Relaxed surfaces of In2AgNaSe4 (P2/c)

Miller indices refer to the conventional cell with roughly a = 7.1 Å, b = 7.9 Å, c = 6.9 Å, beta = 108.0°. A slab's termination, or an adsorbate's site, needn't be the most stable one. Unless it was free, the lattice is the bulk crystal's, which may come from another functional.

A (10-1) slab (4 Ag, 8 In, 4 Na and 16 Se atoms), relaxed in r2SCAN+rVV10 with the first 16 atoms held:
32
Lattice="7.9022 0 0 0 8.1538 0 0 0 23.5048" pbc="T T F"
Se 4.97 2.894 10.242
In 2.946 0.964 10.336
In 6.923 0.964 10.336
Se 0.949 2.903 10.311
Na 2.945 5.041 10.336
Ag 6.901 5.041 10.336
Se 0.949 7.179 10.361
Se 4.97 7.187 10.43
Se 2.932 0.967 13.075
Se 6.953 0.975 13.143
Ag 1.001 3.113 13.169
Na 4.957 3.113 13.169
Se 6.953 5.251 13.194
In 0.979 7.19 13.169
In 4.956 7.19 13.169
Se 2.932 5.26 13.262
Se 3.119 4.599 7.04
Se 6.861 1.169 7.4
Se 7.234 4.961 7.431
Na 4.986 6.977 7.362
Se 2.763 0.803 7.563
In 5.171 3.15 7.621
Ag 1.119 6.922 7.595
In 1.098 2.925 7.653
Ag 6.783 1.232 15.91
In 2.731 5.004 15.884
In 6.804 5.229 15.852
Se 5.139 7.351 15.942
Na 2.916 1.176 16.142
Se 0.668 3.193 16.074
Se 1.042 6.985 16.105
Se 4.783 3.555 16.464

A (121) slab (8 Ag, 16 In, 8 Na and 32 Se atoms), relaxed in r2SCAN+rVV10 with the first 32 atoms held:
64
Lattice="11.3547 0 0 0.3187 11.334 0 0 0 23.5214" pbc="T T F"
Se 8.549 6.987 10.248
Se 5.779 9.752 10.246
Se 2.755 1.25 10.302
In 5.489 1.224 10.337
In 2.742 4.057 10.349
Na 8.401 4.057 10.33
Se 11.351 4.152 10.292
Ag 2.886 9.724 10.333
In 8.56 9.724 10.33
Se 8.234 1.128 10.393
Na 11.185 1.223 10.356
Se 5.476 4.031 10.384
Se 2.771 6.863 10.439
Ag 5.664 6.89 10.352
In 11.344 6.89 10.355
Se 11.355 9.628 10.438
Se 5.462 1.242 13.084
Se 2.692 4.007 13.082
Se 11.341 6.839 13.138
Se 8.583 9.742 13.129
Ag 2.577 1.146 13.189
In 8.257 1.146 13.191
In 5.473 3.98 13.166
Ag 11.153 3.98 13.169
Se 5.466 6.718 13.229
In 2.721 6.813 13.173
Na 8.417 6.813 13.192
Se 2.708 9.62 13.22
Na 5.632 9.647 13.166
In 11.328 9.646 13.185
Se 11.039 1.118 13.275
Se 8.268 3.883 13.274
Se 11.198 1.642 7.136
Se 8.31 4.401 7.13
Se 5.739 7.213 7.313
Se 3.039 10.119 7.258
Na 2.879 6.969 7.412
Na 11.485 9.893 7.395
Se 5.698 1.169 7.535
Se 2.972 3.943 7.539
Se 11.302 6.744 7.499
Se 8.598 9.679 7.504
Ag 8.437 1.322 7.63
Ag 5.65 4.187 7.627
In 8.4 7.002 7.612
In 5.758 9.844 7.617
In 2.59 1.352 7.659
In 10.913 4.149 7.674
In 5.904 6.721 15.848
In 11.059 1.026 15.905
In 8.418 3.868 15.909
Ag 11.167 6.683 15.894
In 2.872 9.518 15.862
Ag 8.38 9.548 15.891
Se 8.219 1.191 16.017
Se 5.515 4.126 16.022
Se 2.49 6.927 15.982
Se 11.119 9.701 15.987
Na 5.333 0.977 16.127
Na 2.583 3.901 16.109
Se 11.078 3.657 16.208
Se 2.423 0.751 16.264
Se 8.508 6.469 16.392
Se 5.619 9.228 16.385

A (111) slab (6 Ag, 12 In, 6 Na and 24 Se atoms), relaxed in r2SCAN+rVV10 with the first 16 atoms held:
48
Lattice="10.4593 0 0 4.4865 9.6378 0 0 0 24.9175" pbc="T T F"
Se 9.373 7.369 11.031
In 3.347 0.078 11.105
Ag 10.804 4.887 11.095
Se 1.854 2.454 11.206
Se 5.596 8.351 11.928
In 10.076 1.008 12.014
Na 7.091 5.827 12.014
Se 8.605 3.315 12.113
Se 12.271 9.247 12.805
In 6.313 1.916 12.903
Na 3.326 6.735 12.903
Se 4.82 4.211 12.99
Se 4.076 0.47 13.711
In 2.583 2.845 13.813
Ag 10.072 7.675 13.823
Se 11.503 5.192 13.887
Se 2.943 3.868 6.608
Se 10.871 7.993 7.478
Na 11.36 2.087 7.776
In 12.081 5.643 7.821
Ag 3.98 2.442 8.393
Se 9.854 4.496 8.514
In 8.621 6.911 8.531
Se 7.167 9.317 8.463
Se 6.221 5.727 8.7
Na 7.645 3.024 9.175
Se 9.334 0.451 9.305
In 4.974 7.944 9.353
Se 13.195 6.403 10.102
In 11.591 8.724 10.06
Se 5.567 1.467 10.214
Ag 4.512 4.33 10.322
Ag 5.905 8.231 14.595
Se 10.823 1.456 14.704
Se 7.681 6.159 14.815
In 9.285 3.837 14.857
Se 7.055 2.473 15.612
In 5.442 4.618 15.564
Na 13.231 9.538 15.742
Se 4.196 6.835 16.218
In 12.255 5.651 16.387
Se 11.022 8.065 16.403
Ag 1.95 0.481 16.524
Se 3.25 3.245 16.455
Na 5.03 0.837 17.141
In 8.795 6.919 17.097
Se 10.005 4.569 17.439
Se 7.474 8.694 18.309

A (10-2) slab (8 Ag, 16 In, 8 Na and 32 Se atoms), relaxed in r2SCAN+rVV10 with the first 24 atoms held:
64
Lattice="7.9022 0 0 0 13.6806 0 0 0 28.3254" pbc="T T F"
Se 6.953 0.3 11.649
Se 0.949 7.141 11.649
In 2.946 5.386 12.475
In 6.923 5.386 12.475
In 0.979 12.227 12.475
In 4.956 12.227 12.475
Se 0.949 3.632 13.3
Se 6.953 10.472 13.3
Se 4.97 3.668 13.359
Se 2.932 10.508 13.359
Na 2.945 1.675 14.163
Ag 6.901 1.675 14.163
Ag 1.001 8.516 14.163
Na 4.957 8.516 14.163
Se 2.932 6.523 14.966
Se 6.953 6.559 15.025
Se 0.949 13.399 15.025
Se 4.97 13.363 14.966
In 0.979 4.805 15.851
In 4.956 4.805 15.851
In 2.946 11.645 15.851
In 6.923 11.645 15.851
Se 6.953 3.05 16.677
Se 0.949 9.891 16.677
Na 5.05 9.394 7.538
Se 7.05 7.163 7.646
Se 4.847 0.355 7.84
Se 3.036 7.437 8.067
Se 0.713 1.027 8.218
Ag 0.345 9.172 8.553
In 2.725 13.316 9.023
In 1.032 6.012 9.191
In 4.988 6.096 9.219
In 6.851 12.973 9.175
Se 1.2 11.24 9.694
Se 6.884 4.299 9.924
Se 2.901 4.239 9.978
Se 5.341 10.866 9.974
Na 4.962 2.162 10.289
Ag 0.95 2.308 10.617
Na 3.026 9.126 10.644
Ag 6.894 9.004 11.003
Se 2.988 0.247 11.626
Se 4.949 7.145 11.669
Se 2.953 3.046 16.656
Se 4.914 9.944 16.699
Ag 1.008 1.187 17.322
Na 4.876 1.065 17.681
Ag 6.952 7.883 17.708
Na 2.94 8.029 18.037
Se 5.001 5.952 18.347
Se 1.018 5.892 18.401
Se 2.561 13.006 18.351
Se 6.702 12.632 18.631
In 2.914 4.095 19.106
In 6.87 4.179 19.134
In 1.051 10.899 19.15
In 5.177 10.556 19.302
Ag 7.557 1.019 19.772
Se 7.189 9.164 20.107
Se 4.866 2.754 20.258
Se 3.055 9.836 20.485
Se 0.853 3.028 20.679
Na 2.853 0.797 20.788

A (001) slab (4 Ag, 8 In, 4 Na and 16 Se atoms), relaxed in r2SCAN+rVV10 with the first 12 atoms held:
32
Lattice="7.1113 0 0 0 7.9022 0 0 0 27.7521" pbc="T T F"
Ag 1.919 1.001 12.252
In 5.475 2.946 12.252
Na 1.919 4.957 12.252
In 5.475 6.923 12.252
Se 6.627 0.949 13.812
Se 6.567 4.97 13.847
Se 3.291 2.932 13.905
Se 3.232 6.953 13.94
In 4.383 0.979 15.5
Na 0.828 2.945 15.5
In 4.383 4.956 15.5
Ag 0.828 6.901 15.5
Se 5.752 3.073 7.34
Se 4.954 7.22 7.398
In 6.045 5.221 8.681
Na 3.063 2.938 8.799
In 6.285 1.087 8.995
Ag 2.968 7.01 9.014
Se 0.616 6.783 10.013
Se 0.664 2.684 10.628
Se 4.353 4.94 10.742
Se 4.298 0.978 10.789
Se 5.505 2.962 17.01
Se 5.56 6.924 16.964
Se 2.083 5.218 17.124
Se 2.131 1.12 17.739
Ag 6.89 0.892 18.738
In 3.573 6.815 18.757
Na 6.795 4.964 18.953
In 3.813 2.681 19.071
Se 4.904 0.682 20.354
Se 4.106 4.83 20.412

A (011) slab (6 Ag, 12 In, 6 Na and 24 Se atoms), relaxed in r2SCAN+rVV10 with the first 16 atoms held:
48
Lattice="7.1113 0 0 2.1823 10.2291 0 0 0 28.6419" pbc="T T F"
In 5.475 2.255 12.445
Na 3.01 7.349 12.428
Se 8.749 9.963 12.436
Se 4.323 4.735 12.464
Ag 1.919 3.785 13.702
Se 7.658 6.326 13.651
In 6.566 8.903 13.705
Se 3.232 1.206 13.768
Ag 0.828 0.175 14.939
Se 6.627 2.754 14.874
In 5.475 5.287 14.937
Se 4.382 7.863 14.991
In 4.383 1.706 16.197
Se 3.291 4.227 16.205
Na 1.919 6.841 16.214
Se 7.718 9.455 16.178
Se 1.533 4.062 7.183
Na 3.005 1.229 7.372
Se 6.392 8.659 7.408
In 7.514 6.331 7.795
Se 0.496 0.381 8.441
Ag 4.183 8.044 8.689
In 6.834 2.848 8.828
Se 5.384 5.144 8.797
Ag 2.899 4.168 9.595
Se 1.964 7.064 9.756
In 7.707 9.459 9.752
Se 4.411 1.753 9.896
Na 1.895 0.699 11.078
Se 5.57 8.343 11.193
Se 7.814 3.437 11.26
In 6.451 5.803 11.258
Se 2.044 0.523 17.382
Se 6.471 5.847 17.449
In 5.589 8.387 17.384
Na 0.852 3.262 17.564
Se 5.447 2.208 18.746
In 4.334 4.73 18.89
Se 2.966 7.125 18.886
Ag 9.141 10.021 19.047
In 3.024 1.112 19.814
Se 6.657 9.045 19.845
Ag 7.857 6.145 19.952
Se 2.251 3.579 20.201
In 4.526 7.859 20.847
Se 5.649 5.531 21.234
Na 6.853 2.731 21.27
Se 3.396 10.128 21.459

A (11-1) slab (6 Ag, 12 In, 6 Na and 24 Se atoms), relaxed in r2SCAN+rVV10 with the first 16 atoms held:
48
Lattice="8.1538 0 0 -3.855 9.723 0 0 0 27.6699" pbc="T T F"
Se 7.187 1.613 12.014
Ag 3.113 6.434 12.1
In -0.964 6.452 12.113
Se 2.894 1.503 12.166
Se -2.903 8.034 13.216
In 0.964 3.203 13.27
Na 5.041 3.204 13.27
Se 0.975 8.004 13.257
Se -0.975 4.841 14.413
In -0.964 9.642 14.4
Na 3.113 9.641 14.4
Se 2.903 4.811 14.453
Se 0.961 1.619 15.503
In 0.964 6.393 15.557
Ag 5.041 6.411 15.569
Se 4.822 1.509 15.656
Se 4.001 7.332 6.659
Se -0.672 4.861 7.38
Se 5.595 1.738 7.763
In 3.45 9.521 7.905
In -2.482 6.357 8.376
Na 1.471 6.495 8.377
Ag 3.751 0.322 8.626
Se 1.1 1.432 8.675
In -0.859 3.272 9.516
Na 3.183 3.166 9.748
Se -1.112 8.06 9.851
Se 2.92 8.292 10.166
Se 5.235 4.909 10.643
Se 0.978 4.781 11.003
In -3.002 9.679 10.994
Ag 4.999 0.205 11.196
Ag -1.144 2.917 16.474
In 3.002 3.166 16.676
Se -0.978 8.064 16.667
Se 2.918 7.936 17.027
Se 5.234 4.552 17.504
Se 1.112 4.785 17.819
Na -3.183 9.679 17.922
In 0.859 9.573 18.154
Se 2.755 1.69 18.995
Ag 0.104 2.8 19.044
Na -1.471 6.35 19.293
In 2.482 6.488 19.294
In 4.703 3.324 19.765
Se 6.414 1.384 19.907
Se 0.672 7.984 20.29
Se 4.153 5.513 21.011
